Relaxed structures: Fm-3m BaSe(100) on Pbca HfO2(001)

5 cells of BaSe(100) on 2 of HfO2(001), with [031] along [010]; the film is strained by −3.6% and −4.6% in the plane and +1.4% along its normal. The learned potential PET-MAD placed the film on the substrate, for up to three pairs of terminations. DFT then relaxed up to 6 Å on each side of the interface, with the rest of the substrate held and the rest of the film rigid, and the same atoms of each slab alone.

The strained slab of Fm-3m BaSe(100) alone (30 Ba and 30 Se atoms), relaxed in r2SCAN+rVV10:
60
Lattice="0 9.9676 0 -10.074 0 0 0 0 30.24" pbc="T T F"
Se -3.465 0.937 6.78
Ba -6.488 1.933 6.806
Se -9.509 2.931 6.782
Ba -2.459 3.927 6.801
Se -5.479 4.924 6.776
Ba -8.503 5.92 6.798
Se -1.45 6.918 6.783
Ba -4.475 7.913 6.802
Se -7.495 8.91 6.782
Ba -0.444 9.908 6.798
Ba -3.47 0.937 10.091
Se -6.491 1.935 10.095
Ba -9.514 2.932 10.091
Se -2.462 3.928 10.092
Ba -5.484 4.926 10.088
Se -8.506 5.923 10.091
Ba -1.454 6.918 10.088
Se -4.476 7.916 10.091
Ba -7.5 8.911 10.09
Se -0.447 9.91 10.091
Se -3.471 0.937 13.449
Ba -6.494 1.934 13.449
Se -9.516 2.93 13.449
Ba -2.464 3.927 13.449
Se -5.486 4.924 13.449
Ba -8.508 5.921 13.449
Se -1.456 6.917 13.449
Ba -4.479 7.914 13.449
Se -7.501 8.911 13.449
Ba -0.449 9.908 13.449
Ba -3.471 0.937 16.8
Se -6.494 1.934 16.8
Ba -9.516 2.93 16.8
Se -2.464 3.927 16.8
Ba -5.486 4.924 16.8
Se -8.508 5.921 16.8
Ba -1.456 6.917 16.8
Se -4.479 7.914 16.8
Ba -7.501 8.911 16.8
Se -0.449 9.908 16.8
Se -3.466 0.94 20.157
Ba -6.49 1.935 20.156
Se -9.511 2.934 20.157
Ba -2.461 3.929 20.156
Se -5.481 4.927 20.157
Ba -8.505 5.922 20.156
Se -1.452 6.92 20.157
Ba -4.475 7.916 20.156
Se -7.496 8.914 20.157
Ba -0.446 9.909 20.156
Ba -3.466 0.936 23.448
Ba -9.511 2.93 23.448
Ba -5.481 4.923 23.448
Ba -1.451 6.917 23.448
Ba -7.496 8.91 23.448
Se -6.486 1.934 23.464
Se -2.457 3.928 23.464
Se -8.501 5.921 23.464
Se -4.472 7.915 23.464
Se -0.442 9.908 23.464
